Relaxed point defects in K2CuLi13Si4O16 (C2/m)

Each is one defect in a periodic cell, named by the atoms that it adds and removes. Nearby atoms may have rearranged, and its site needn't be the most stable one. Unless it was free, the lattice is the bulk crystal's, which may come from another functional.

K in place of one O atom (Cu3K7Li39O47Si12, charge +1), loosely relaxed in r2SCAN:
108
Lattice="-7.6865 0 -7.8179 -7.711 0 7.8399 -7.6987 9.3942 0.011" pbc="T T T"
O -10.977 3.119 -6.369
Li -12.594 6.257 -6.221
O -10.771 6.227 -5.723
O -8.521 1.368 -5.544
O -16.241 8.026 -5.522
Li -14.393 7.785 -5.159
Li -6.667 1.538 -5.146
Si -9.275 0.007 -5.013
Li -9.282 3.124 -5.049
O -13.185 3.105 -4.742
O -13.22 9.22 -4.667
O -13.632 6.197 -4.47
Li -11.529 5.692 -3.99
Li -11.543 0.118 -3.909
Cu -11.522 3.015 -3.928
Cu -11.767 8.123 -3.565
O -9.492 0.017 -3.393
O -9.498 6.215 -3.412
O -9.863 3.108 -3.101
Si -13.807 6.278 -2.854
Li -13.741 3.126 -2.777
Si -6.108 3.209 -2.828
Li -13.841 9.391 -2.833
Li -8.702 1.586 -2.698
Li -8.737 4.672 -2.68
Li -16.434 7.831 -2.7
Li -16.341 4.728 -2.629
O -6.8 1.801 -2.316
O -6.87 4.555 -2.293
O -12.255 6.373 -2.256
O -14.569 7.627 -2.315
O -14.464 4.91 -2.228
O -12.302 0.03 -2.088
O -4.369 0.014 -1.684
Li -10.449 6.281 -1.658
Li -10.475 0.009 -1.634
Si -10.427 9.353 -1.582
O -12.09 3.139 -1.504
Si -10.466 3.129 -1.524
Si -18.159 6.285 -1.515
Li -5.104 1.618 -1.034
Li -5.134 4.697 -0.963
Li -12.772 4.781 -1.002
Li -12.757 7.818 -0.992
Li -20.466 7.89 -0.993
O -2.157 1.347 -0.928
Li -12.723 1.501 -0.901
O -9.85 1.759 -0.865
O -9.853 4.517 -0.903
O -17.529 4.91 -0.88
O -17.559 7.653 -0.856
O -9.888 8.001 -0.837
K -15.331 3.126 0.024
K -7.694 3.131 -0.011
K -15.384 6.285 0.01
K -7.696 6.276 -0.009
K -23.073 9.392 0.018
K -15.392 9.392 0.053
O -5.536 1.746 0.832
O -13.209 7.66 0.846
O -5.544 4.49 0.867
O -13.227 4.921 0.883
O -20.887 8.002 0.867
O -13.193 1.347 1.005
Li -10.205 1.546 0.988
Li -2.6 1.484 0.957
Li -17.971 4.745 0.995
Li -10.229 4.727 0.952
Li -18.039 7.773 1.016
Li -10.312 7.894 1.014
Si -4.916 3.111 1.493
Si -12.621 6.295 1.538
Li -4.903 0.018 1.628
O -10.998 6.278 1.567
Si -20.302 9.325 1.632
Li -12.616 3.206 1.665
O -18.679 9.385 1.67
O -3.082 0.017 2.108
O -8.527 4.562 2.214
O -8.599 1.785 2.328
O -16.241 4.885 2.269
O -16.237 7.619 2.309
Li -6.669 4.642 2.619
Li -6.706 1.595 2.721
Si -9.376 3.224 2.727
Li -14.382 4.76 2.691
Li -14.376 7.861 2.725
Si -16.985 6.249 2.812
Li -9.302 6.267 2.791
Li -17.074 9.319 2.861
O -13.243 6.335 3.1
O -5.877 0.035 3.403
O -13.649 3.182 3.39
K -11.544 1.583 3.874
Cu -11.554 6.633 3.885
O -9.486 3.241 4.409
Li -11.186 4.24 4.43
O -9.896 6.268 4.719
O -17.524 9.27 4.724
Si -6.105 0.025 5.023
Li -13.781 6.291 5.022
Li -8.707 1.577 5.065
Li -16.381 7.799 5.096
O -6.861 1.389 5.543
O -14.537 8.037 5.541
O -12.319 3.254 5.733
O -12.094 6.258 6.275
Li -10.501 3.11 6.427

K in place of one O atom (Cu3K7Li39O47Si12, charge +3), loosely relaxed in r2SCAN:
108
Lattice="-7.6865 0 -7.8179 -7.711 0 7.8399 -7.6987 9.3942 0.011" pbc="T T T"
O -11.18 3.138 -6.8
Li -12.562 6.263 -6.254
O -8.448 1.454 -5.575
O -16.143 8.125 -5.626
Li -6.564 1.588 -5.251
Li -14.298 7.79 -5.282
Si -9.178 0.075 -5.058
Li -8.917 3.14 -4.839
O -13.072 3.309 -4.795
O -13.329 9.389 -4.765
O -13.525 6.31 -4.447
Cu -11.375 3.211 -4.099
Li -11.567 6.019 -3.934
O -9.234 0.001 -3.415
O -9.523 6.351 -3.421
Li -7.115 0.011 -3.206
O -9.797 3.15 -3.158
Cu -12.478 9.368 -3.156
Li -13.684 3.23 -2.853
Si -6.109 3.089 -2.796
Si -13.802 6.326 -2.839
Li -8.748 4.772 -2.66
Li -16.48 7.708 -2.668
Li -8.803 1.644 -2.595
Li -16.365 4.626 -2.474
O -6.852 4.514 -2.427
O -6.943 1.762 -2.277
O -14.51 4.932 -2.305
O -14.613 7.664 -2.335
O -12.315 6.36 -2.125
O -19.963 9.383 -2.127
O -4.676 3.056 -1.98
O -12.125 3.166 -1.679
Li -10.489 6.371 -1.676
Si -10.512 3.177 -1.634
Li -18.162 9.391 -1.64
Si -2.616 0.06 -1.507
Si -18.144 6.21 -1.53
O -4.258 0.06 -1.381
Li -12.709 1.527 -1.086
Li -12.785 4.798 -1.109
O -9.926 4.563 -0.992
Li -5.204 4.687 -1.048
Li -12.724 7.796 -0.956
Li -20.399 7.855 -0.998
Li -5.263 1.57 -0.922
O -9.953 1.8 -0.915
O -17.55 7.619 -0.941
O -9.741 8.06 -0.87
O -2 1.419 -0.828
O -17.502 4.898 -0.809
K -15.32 9.299 -0.229
K -15.236 0.046 -0.022
K -15.325 6.23 0.031
K -7.754 6.321 -0.013
K -15.224 3.18 0.103
K -7.908 3.23 0.059
Li -10.775 4.716 0.654
Li -10.883 1.678 0.777
O -5.744 4.576 0.79
O -12.954 4.893 0.779
O -12.984 1.395 0.863
O -13.204 7.615 0.905
Li -17.94 7.791 0.946
O -20.81 8.033 0.869
Li -2.507 1.589 1.025
O -5.822 1.794 0.974
Li -17.95 4.725 1.047
Li -10.217 7.959 0.973
Si -5.062 3.216 1.373
Si -12.531 6.272 1.546
O -10.901 6.347 1.599
Li -12.548 9.348 1.566
Si -20.244 9.374 1.608
O -18.624 9.382 1.737
Li -12.578 3.228 1.785
O -10.651 3.201 1.919
O -3.013 0.079 2.138
O -18.432 6.265 2.105
O -16.207 7.619 2.291
O -8.517 4.781 2.382
O -16.172 4.876 2.358
K -8.573 0.937 2.638
Li -6.652 4.789 2.694
Li -14.31 7.732 2.653
Si -16.939 6.25 2.815
Li -9.271 6.526 2.751
Li -5.983 1.596 2.947
Si -9.722 3.947 2.982
Li -14.381 4.719 3.083
O -13.109 6.135 3.112
Li -18.093 8.445 3.325
O -13.53 3.051 3.436
O -13.477 9.255 3.357
Cu -11.405 5.665 3.868
Li -11.512 9.224 3.873
O -9.514 3.141 4.342
Li -11.349 2.382 4.39
O -9.816 6.118 4.71
O -9.829 0.109 4.766
Li -13.704 6.302 5.022
Si -13.754 9.341 4.97
Li -16.372 7.88 5.195
O -6.814 1.38 5.269
Li -8.725 1.693 5.334
O -14.514 8.015 5.539
O -12.071 6.216 6.172
Li -10.736 3.145 6.893

K in place of one O atom (Cu3K7Li39O47Si12, charge -1), loosely relaxed in r2SCAN:
108
Lattice="-7.6865 0 -7.8179 -7.711 0 7.8399 -7.6987 9.3942 0.011" pbc="T T T"
O -11.011 3.111 -6.317
Li -12.582 6.33 -6.07
O -10.712 6.073 -5.796
O -8.596 1.408 -5.55
O -16.255 8.032 -5.533
Li -6.75 1.672 -5.188
Li -14.38 7.812 -5.054
Si -9.279 0.012 -5.015
Li -9.32 3.155 -5.05
O -5.876 0.104 -4.844
O -13.219 3.094 -4.708
O -13.736 6.11 -4.396
Cu -11.561 8.042 -3.96
Li -11.532 0.089 -3.907
Cu -11.535 3.019 -3.909
Li -11.526 5.791 -3.913
O -9.478 0.01 -3.392
O -9.344 6.127 -3.423
O -9.846 3.099 -3.116
Li -13.638 9.271 -2.919
Li -13.745 3.151 -2.77
Si -6.081 3.199 -2.782
Si -13.81 6.193 -2.77
Li -8.674 1.568 -2.702
Li -16.42 4.746 -2.669
Li -16.383 7.832 -2.706
Li -8.688 4.634 -2.635
O -6.792 1.805 -2.302
O -14.534 7.589 -2.266
O -6.833 4.549 -2.242
O -14.59 4.839 -2.195
O -12.282 0.008 -2.126
O -12.343 6.079 -2.031
Li -10.481 6.331 -1.751
Li -10.472 0.004 -1.608
Si -2.647 0.022 -1.579
O -4.284 0.103 -1.57
O -12.048 3.104 -1.502
Si -10.43 3.117 -1.536
Si -18.163 6.298 -1.507
Li -12.618 7.789 -1.079
Li -12.765 1.5 -0.967
Li -5.062 1.637 -0.975
Li -20.461 7.904 -0.978
O -9.786 1.747 -0.899
O -9.804 4.491 -0.906
Li -12.805 4.678 -0.921
Li -5.107 4.705 -0.926
O -17.546 4.909 -0.897
O -2.117 1.414 -0.824
O -17.577 7.655 -0.818
O -9.854 8.014 -0.85
K -15.389 0.011 0.007
K -15.372 3.131 -0.002
K -7.686 3.129 0.006
K -15.386 6.275 0.012
K -7.675 6.31 0.002
K -15.342 9.354 -0.028
O -13.199 7.652 0.831
O -13.275 1.441 0.86
O -5.571 1.756 0.874
O -5.57 4.494 0.9
Li -17.949 4.677 0.949
Li -10.213 4.747 0.921
O -13.22 4.902 0.928
O -20.929 8.029 0.858
Li -2.601 1.499 0.998
Li -10.185 1.562 0.952
Li -10.316 7.908 0.99
Li -18.141 7.799 1.103
O -11.101 0.123 1.546
Si -4.944 3.121 1.534
Si -12.611 6.299 1.532
Si -12.737 0.027 1.585
Li -4.909 0.014 1.608
Li -12.595 3.164 1.621
O -10.99 6.281 1.557
O -3.101 0.001 2.128
O -8.579 4.559 2.205
O -16.174 4.845 2.23
O -8.625 1.8 2.3
O -16.245 7.596 2.28
Li -6.727 4.615 2.638
Li -6.737 1.583 2.706
Si -9.43 3.214 2.713
Li -14.338 4.76 2.681
Li -14.397 7.848 2.714
Si -16.963 6.199 2.791
Li -9.307 6.286 2.787
Li -17.14 9.282 2.941
O -13.225 6.348 3.102
O -5.908 0.024 3.39
O -13.543 3.236 3.441
K -11.557 1.448 3.913
Cu -11.548 6.591 3.908
Li -11.406 4.081 4.243
O -9.571 3.256 4.387
O -9.88 6.325 4.732
O -9.523 0.103 4.846
Si -6.103 0.02 5.014
Li -13.797 6.294 5.039
Li -8.632 1.682 5.099
Li -16.4 7.82 5.078
O -6.794 1.411 5.549
O -14.522 8.036 5.55
O -12.304 3.238 5.785
Li -10.478 3.118 6.338
O -12.099 6.271 6.271

K in place of one O atom (Cu3K7Li39O47Si12, charge -3), loosely relaxed in r2SCAN:
108
Lattice="-7.6865 0 -7.8179 -7.711 0 7.8399 -7.6987 9.3942 0.011" pbc="T T T"
O -11.018 3.092 -6.538
Li -12.611 6.363 -5.94
O -10.764 6.065 -5.753
O -16.224 8.047 -5.58
O -8.625 1.396 -5.549
Li -6.773 1.677 -5.204
Li -9.306 3.144 -5.074
Li -14.373 7.91 -5.122
Si -16.997 9.376 -5.021
O -5.868 0.151 -4.83
O -13.156 3.117 -4.743
O -14.163 6.177 -4.437
Cu -11.644 8.006 -3.987
Cu -11.516 2.982 -3.909
Li -11.243 5.779 -3.724
O -9.311 6.15 -3.465
O -17.163 9.354 -3.396
O -9.827 3.093 -3.137
O -17.433 6.274 -3.053
Li -13.553 9.149 -2.867
Si -13.894 6.171 -2.81
Li -8.657 1.534 -2.712
Li -13.678 3.245 -2.672
Si -6.106 3.187 -2.733
Li -16.461 4.662 -2.557
Li -8.666 4.681 -2.617
Li -16.369 7.834 -2.61
O -12.371 5.961 -2.264
O -6.789 1.781 -2.209
O -6.834 4.534 -2.161
O -14.671 4.831 -2.216
O -14.524 7.574 -2.19
O -12.278 0.038 -2.132
Li -10.478 0.016 -1.655
Si -2.602 0.018 -1.578
Si -18.164 6.31 -1.562
O -4.238 0.025 -1.503
Si -10.4 3.118 -1.547
O -12.015 3.157 -1.488
Li -10.588 6.326 -1.377
Li -5.155 1.543 -0.99
Li -5.168 4.767 -0.962
Li -20.464 7.898 -1.009
Li -12.712 1.535 -0.949
O -9.792 1.727 -0.928
O -9.738 4.471 -0.934
O -17.624 4.909 -0.882
O -9.69 8.059 -0.877
O -2.081 1.419 -0.839
Li -12.543 7.643 -0.79
O -17.614 7.667 -0.835
Li -12.438 4.889 -0.664
K -15.354 0.062 0.034
K -7.702 3.116 0.01
K -15.232 3.193 -0.017
K -15.369 6.258 0.023
K -7.645 6.326 -0.034
K -15.37 9.333 0.026
O -11.441 6.317 0.321
O -13.234 1.459 0.876
Li -10.199 1.595 0.935
O -5.602 1.754 0.868
O -5.58 4.507 0.887
O -20.906 8.054 0.869
Li -2.575 1.444 0.991
Li -17.934 4.718 0.973
O -13.344 4.848 1.03
Li -10.291 4.957 0.959
O -13.393 7.736 0.991
Li -10.388 7.762 0.968
Li -18.147 7.801 1.103
Si -4.94 3.122 1.477
Si -12.705 0.047 1.609
O -11.072 0.142 1.562
Si -12.642 6.312 1.628
Li -12.657 9.384 1.645
Li -12.598 3.262 1.749
O -8.551 4.554 2.111
O -10.81 9.37 2.115
O -8.627 1.817 2.238
O -16.264 4.824 2.16
O -16.362 7.628 2.196
Si -9.448 3.247 2.643
Li -6.717 4.559 2.592
Li -14.464 7.864 2.635
Li -6.746 1.608 2.711
Li -14.414 4.74 2.656
Si -16.969 6.207 2.748
Li -17.171 9.313 2.91
Li -8.553 6.24 3.061
O -13.636 6.318 3.082
Cu -11.045 6.353 3.245
O -5.958 0.052 3.42
O -13.688 3.176 3.49
K -11.561 1.516 3.949
Li -11.622 9.071 3.871
O -9.526 3.267 4.312
Li -11.196 4.244 4.569
O -9.553 0.113 4.805
Li -13.692 6.345 4.896
Si -6.114 0.067 5.041
Li -8.673 1.73 5.145
Li -16.393 7.814 5.131
O -6.786 1.47 5.577
O -14.518 8.099 5.63
O -12.316 3.221 5.828
O -12.092 6.278 6.146
Li -10.675 3.099 6.833

K in place of one O atom (Cu3K7Li39O47Si12, charge +2, atomic moments summing to 0.7 μB), loosely relaxed in r2SCAN:
108
Lattice="-7.6865 0 -7.8179 -7.711 0 7.8399 -7.6987 9.3942 0.011" pbc="T T T"
O -11.179 3.152 -6.8
Li -12.578 6.253 -6.243
O -8.457 1.46 -5.592
O -16.166 8.129 -5.625
Li -6.566 1.604 -5.284
Li -14.333 7.774 -5.263
Si -9.183 0.085 -5.051
Li -8.899 3.15 -4.843
O -13.07 3.313 -4.793
O -13.364 9.389 -4.763
O -13.531 6.301 -4.434
Cu -11.372 3.212 -4.101
Li -11.57 6.002 -3.923
O -9.202 0.025 -3.411
O -9.52 6.334 -3.416
Li -7.107 0.027 -3.209
Cu -4.775 0.001 -3.183
O -9.793 3.165 -3.163
Si -6.108 3.099 -2.793
Li -13.694 3.243 -2.843
Si -13.799 6.328 -2.824
Li -16.466 7.737 -2.654
Li -8.794 1.659 -2.589
Li -16.394 4.668 -2.573
Li -8.728 4.771 -2.648
O -6.844 4.519 -2.408
O -6.933 1.768 -2.265
O -14.513 4.943 -2.283
O -14.596 7.677 -2.326
O -12.31 6.357 -2.115
O -19.95 9.362 -2.133
O -4.673 3.059 -1.975
Li -10.456 0 -1.665
O -12.122 3.177 -1.671
Li -10.485 6.368 -1.655
Si -10.507 3.178 -1.635
Si -18.157 6.262 -1.562
Si -2.607 0.057 -1.515
O -4.25 0.067 -1.401
Li -12.724 1.526 -1.105
Li -5.218 4.702 -1.052
Li -12.769 4.807 -1.062
O -9.951 1.784 -0.955
O -9.921 4.561 -0.99
Li -20.415 7.85 -0.983
Li -5.263 1.575 -0.926
O -17.515 4.929 -0.851
O -17.569 7.653 -0.899
Li -12.713 7.804 -0.949
O -9.74 8.062 -0.862
O -2.001 1.42 -0.833
K -15.321 9.3 -0.218
K -15.251 0.04 -0.02
K -15.345 6.235 0.025
K -7.779 6.304 0.03
K -15.207 3.19 0.06
K -7.948 3.21 0.13
Li -10.876 1.604 0.728
Li -10.708 4.726 0.701
O -5.75 4.576 0.79
O -12.979 4.903 0.836
O -12.998 1.366 0.852
O -13.245 7.639 0.893
O -20.85 8.013 0.886
Li -2.509 1.598 1.025
O -5.809 1.794 0.975
Li -17.96 4.746 1.007
Li -17.951 7.772 0.96
Li -10.199 7.984 0.981
Si -5.063 3.222 1.373
O -10.926 6.41 1.537
Si -12.546 6.312 1.565
Si -20.269 9.353 1.615
Li -12.562 9.358 1.578
O -18.655 9.335 1.747
O -10.496 3.043 1.796
Li -12.471 3.224 1.826
O -18.443 6.242 2.12
O -3.024 0.095 2.156
O -16.167 4.876 2.344
O -16.232 7.617 2.298
O -8.551 4.777 2.37
K -8.626 0.97 2.609
Li -6.708 4.783 2.706
Li -14.334 7.742 2.665
Si -16.943 6.237 2.818
Li -9.349 6.501 2.788
Li -6.003 1.609 2.947
Si -9.794 3.926 2.974
Li -14.326 4.743 3.001
O -13.122 6.224 3.127
Li -18.073 8.435 3.328
O -13.553 3.053 3.434
O -13.505 9.274 3.368
Cu -11.38 5.378 3.802
Li -11.531 9.075 3.865
O -9.372 3.044 4.28
Li -11.272 2.466 4.441
O -9.841 6.273 4.713
O -9.803 0.077 4.769
Li -13.649 6.32 5.001
Si -13.75 9.344 4.986
Li -16.363 7.867 5.193
O -6.775 1.385 5.34
Li -8.684 1.681 5.328
O -14.515 8.022 5.552
O -12.087 6.23 6.193
Li -10.727 3.174 6.889

Li in place of one O atom (Cu3K6Li40O47Si12, charge +3), loosely relaxed in r2SCAN:
108
Lattice="-7.6865 0 -7.8179 -7.711 0 7.8399 -7.6987 9.3942 0.011" pbc="T T T"
O -11.045 3.134 -6.509
Li -12.517 6.308 -6.244
O -16.136 8.114 -5.512
O -8.456 1.482 -5.371
Li -14.266 7.854 -5.154
Si -9.225 0.051 -4.978
Li -9.753 3.132 -5.044
O -13.125 9.381 -4.691
Li -6.651 1.321 -4.54
O -13.519 6.287 -4.443
Li -11.526 6.275 -3.925
Cu -11.729 3.128 -3.827
O -9.496 6.278 -3.373
O -17.193 9.379 -3.365
O -9.945 3.132 -3.152
Li -13.821 3.132 -2.815
Si -6.065 3.133 -2.825
Si -13.787 6.238 -2.827
Li -8.774 1.587 -2.738
Li -8.772 4.676 -2.737
Li -16.376 7.819 -2.657
Li -13.618 9.238 -2.739
Li -16.469 4.733 -2.565
O -6.837 1.736 -2.441
O -6.832 4.532 -2.442
O -14.589 4.868 -2.385
O -14.519 7.602 -2.273
O -12.296 0.041 -2.114
O -12.3 6.22 -2.114
O -4.634 3.128 -2.018
Li -10.461 6.292 -1.663
Li -18.159 9.365 -1.656
O -12.117 3.132 -1.597
Si -10.492 3.131 -1.575
Si -18.119 6.288 -1.493
O -12.046 9.355 -1.492
Si -10.421 9.373 -1.506
Li -12.615 1.491 -0.964
Li -5.09 1.552 -0.998
Li -5.09 4.71 -0.996
Li -12.602 4.774 -0.955
Li -12.695 7.701 -0.963
O -2.13 1.376 -0.873
O -9.868 1.77 -0.913
O -9.869 4.491 -0.911
Li -20.397 7.957 -0.95
O -9.792 8.017 -0.851
O -17.522 4.892 -0.846
O -17.491 7.645 -0.837
K -15.237 3.135 -0.317
K -7.674 3.132 -0.158
K -7.576 6.381 -0.118
K -15.269 9.279 -0.115
K -15.315 0.076 0.058
K -15.311 6.194 0.055
O -5.586 1.741 0.826
O -5.59 4.522 0.828
O -13.047 1.406 0.877
Li -10.079 1.377 0.857
Li -2.648 1.478 0.937
O -13.061 4.856 0.88
Li -10.076 4.88 0.864
O -13.153 7.595 0.886
O -20.857 8.067 0.9
Li -18.037 4.787 0.963
Li -17.934 7.743 1.024
Li -10.236 7.916 1.01
Si -4.981 3.132 1.453
Si -12.531 0.019 1.569
Li -12.84 3.131 1.619
Si -12.533 6.244 1.566
O -10.899 6.282 1.612
Li -12.527 9.349 1.587
O -18.595 9.375 1.636
O -3 0.061 2.087
O -8.543 1.762 2.147
O -18.4 6.203 2.112
O -8.545 4.498 2.151
O -16.149 7.545 2.318
Li -15.318 3.137 2.531
O -16.17 4.783 2.472
Li -6.535 1.464 2.565
Li -6.535 4.798 2.574
Li -14.28 7.805 2.676
Si -8.783 3.129 2.9
Si -16.939 6.216 2.865
Li -9.259 6.405 2.856
Li -16.952 9.254 2.864
O -5.63 3.131 3.015
O -13.136 6.286 3.136
Li -14.352 4.947 3.289
O -13.572 3.127 3.378
O -13.537 9.373 3.388
Cu -11.458 0.094 3.928
Cu -11.46 6.176 3.932
Li -11.536 9.369 3.905
Li -11.324 3.035 4.295
O -9.421 3.124 4.335
O -9.804 0.016 4.757
O -9.806 6.252 4.76
Si -6.098 0.024 4.994
Li -13.628 6.418 5.098
Li -16.388 7.838 5.171
Li -8.772 1.529 5.261
O -6.894 1.395 5.446
O -14.53 8.057 5.561
O -12.058 6.301 6.349
Li -10.677 3.138 6.829

Li in place of one O atom (Cu3K6Li40O47Si12, charge -1), loosely relaxed in r2SCAN:
108
Lattice="-7.6865 0 -7.8179 -7.711 0 7.8399 -7.6987 9.3942 0.011" pbc="T T T"
O -11.064 3.041 -6.393
Li -12.569 6.233 -6.19
O -8.443 1.378 -5.504
O -16.162 8.034 -5.533
Li -6.603 1.628 -5.162
Li -14.33 7.785 -5.189
Li -9.382 3.03 -5.119
Si -9.196 0.007 -4.995
O -13.251 3.139 -4.72
O -13.414 9.379 -4.7
O -13.532 6.273 -4.411
Cu -11.565 3.183 -3.938
Li -11.508 6.463 -3.897
O -9.479 6.242 -3.446
O -16.911 9.383 -3.335
Cu -12.135 9.252 -3.199
O -9.899 3.131 -3.116
Li -14.59 9.391 -3.116
Li -13.738 3.131 -2.766
Si -6.1 3.117 -2.786
Li -16.46 4.675 -2.759
Si -13.806 6.269 -2.797
Li -8.77 1.661 -2.696
Li -8.747 4.674 -2.733
Li -16.466 7.725 -2.66
O -6.92 1.777 -2.336
O -6.87 4.5 -2.329
O -14.568 4.883 -2.326
O -14.625 7.606 -2.306
O -12.244 0.01 -2.161
O -4.655 3.129 -2
O -12.343 6.284 -2.047
Li -10.46 6.317 -1.674
Li -18.134 9.387 -1.703
Si -10.432 9.389 -1.651
Si -10.49 3.143 -1.539
O -12.105 3.15 -1.501
Si -18.195 6.243 -1.505
Li -4.995 1.447 -0.992
Li -12.744 1.5 -0.965
Li -12.779 4.766 -0.963
Li -20.424 7.907 -0.981
Li -12.654 7.914 -0.951
O -9.684 7.969 -1.041
O -9.88 1.758 -0.892
O -9.855 4.515 -0.91
Li -5.116 4.642 -0.948
O -17.572 4.871 -0.872
O -17.607 7.624 -0.839
O -3.938 0.008 -0.353
K -15.368 0.004 0.02
K -15.432 3.079 0.036
K -7.724 3.168 -0.03
K -15.414 6.202 -0.021
K -7.732 6.32 -0.043
K -15.362 9.36 -0.033
Li -2.884 1.323 0.694
Li -10.549 8.089 0.71
O -13.106 1.391 0.949
O -5.708 1.791 0.879
O -5.574 4.526 0.892
Li -10.285 4.79 0.903
O -13.214 4.854 0.907
O -13.369 7.586 0.879
O -20.742 8.052 0.919
Li -10.223 1.525 0.976
Li -18.052 4.688 0.985
Li -18.131 7.811 1.054
Li -4.817 0.009 1.34
O -11.039 6.373 1.447
Si -5 3.117 1.512
Si -12.659 6.271 1.521
Si -12.585 0.023 1.699
Li -12.536 3.145 1.658
O -10.963 0.07 1.901
O -18.459 6.223 2.087
O -3.034 0.02 2.245
O -8.647 1.815 2.229
O -16.178 7.525 2.23
O -8.589 4.588 2.27
O -16.248 4.799 2.286
Li -6.732 1.587 2.655
Si -9.457 3.222 2.67
Li -14.356 4.685 2.728
Li -6.689 4.708 2.714
Li -9.374 6.371 2.703
Li -14.33 7.824 2.654
Si -16.967 6.197 2.783
Li -16.767 9.193 2.896
O -13.229 6.26 3.108
O -5.98 0.021 3.416
O -13.468 3.159 3.448
Li -10.498 1.167 3.666
Li -3.997 0.112 3.801
Cu -11.555 6.293 3.9
Li -11.565 3.567 4.123
O -9.652 3.119 4.33
O -9.412 0.047 4.684
O -9.902 6.257 4.738
Si -6.101 0.01 5.044
Li -13.772 6.27 5.055
Li -8.614 1.604 5.225
Li -16.356 7.835 5.181
O -6.751 1.4 5.631
O -14.457 8.012 5.623
Li -10.508 3.058 6.272
O -12.128 6.235 6.309
O -9.698 1.426 6.807

Li in place of one O atom (Cu3K6Li40O47Si12, charge -3), loosely relaxed in r2SCAN:
108
Lattice="-7.6865 0 -7.8179 -7.711 0 7.8399 -7.6987 9.3942 0.011" pbc="T T T"
K -15.346 9.351 -7.749
O -13.286 7.974 -6.803
O -11.009 3.136 -6.207
Li -12.572 6.319 -6.194
O -8.628 1.34 -5.667
O -16.352 7.944 -5.586
Li -6.731 1.608 -5.174
Li -14.424 7.797 -5.159
Si -16.976 9.363 -5.025
Li -9.413 3.141 -4.927
O -6.015 0.002 -4.737
O -13.565 6.231 -4.382
Li -11.533 6.175 -3.914
Li -11.239 0.534 -3.652
O -9.359 0.015 -3.416
Cu -11.894 3.176 -3.432
O -9.472 6.314 -3.44
O -9.24 3.197 -3.13
Li -14.25 3.108 -3.016
Li -5.942 0.023 -2.921
Si -6.015 3.18 -2.78
Si -13.805 6.236 -2.772
Li -8.559 1.586 -2.67
Li -16.459 4.73 -2.722
Li -8.555 4.782 -2.658
Li -16.414 7.831 -2.683
O -14.589 4.869 -2.272
O -12.352 0.017 -2.225
O -6.691 1.805 -2.186
O -6.665 4.596 -2.236
O -14.548 7.593 -2.234
O -12.329 6.224 -2.047
Si -10.359 3.202 -1.792
Li -10.495 6.194 -1.619
O -12.061 9.376 -1.633
Si -18.124 6.289 -1.493
Si -10.45 9.374 -1.508
Li -10.53 0.064 -1.294
O -9.67 1.788 -1.079
Li -5.027 1.62 -1.034
Li -12.788 4.627 -1.007
O -9.666 4.606 -1.048
Li -5.024 4.697 -0.996
Li -12.722 7.771 -0.987
Li -12.81 1.629 -0.949
O -17.549 4.891 -0.852
O -17.431 7.62 -0.863
O -2.208 1.368 -0.823
O -9.923 7.995 -0.784
O -11.732 3.219 -0.569
Li -20.125 8.126 -0.649
K -7.635 0.015 -0.239
K -7.707 3.185 -0.071
K -15.381 6.258 0.007
K -7.684 6.26 0.063
K -15.424 3.102 0.157
Li -10.904 1.902 0.263
O -11.258 0.084 0.552
Li -10.583 4.421 0.631
O -5.523 1.755 0.877
O -5.503 4.511 0.867
O -13.367 4.921 0.928
O -13.186 7.649 0.905
O -13.357 1.404 1.012
Li -18.011 4.737 1.026
Li -18.022 7.906 1.047
Li -2.627 1.505 1.065
Li -10.369 7.83 1.071
Li -12.567 3.115 1.428
O -11.028 6.116 1.474
Si -12.64 6.234 1.549
Si -4.934 3.138 1.568
Si -12.652 0.005 1.73
Li -4.934 0.008 1.727
Li -10.24 0.991 1.885
O -10.606 2.889 2.054
O -18.451 6.276 2.081
O -16.228 4.916 2.244
O -10.853 9.385 2.227
O -16.18 7.623 2.253
O -8.486 4.502 2.361
Li -6.707 1.645 2.557
Li -6.638 4.722 2.632
Li -14.327 7.766 2.628
Li -14.359 4.697 2.739
Li -9.407 6.154 2.723
Si -9.113 3.03 2.815
Si -16.967 6.275 2.788
O -5.67 3.132 3.057
O -13.218 6.301 3.13
O -6.35 0.04 3.403
O -13.549 3.158 3.441
Li -16.195 9.172 3.368
Cu -18.86 9.217 3.533
Li -11.512 2.842 3.845
Cu -11.551 6.311 3.946
O -9.455 3.108 4.452
O -9.871 6.267 4.74
O -17.367 9.337 4.88
Si -6.202 0.013 5.045
Li -13.686 6.382 5.176
Li -8.775 1.569 5.304
Li -16.471 7.733 5.382
O -14.632 8.038 5.59
O -6.897 1.392 5.659
O -12.215 3.165 5.726
Li -10.464 3.157 6.217
O -12.051 6.381 6.414
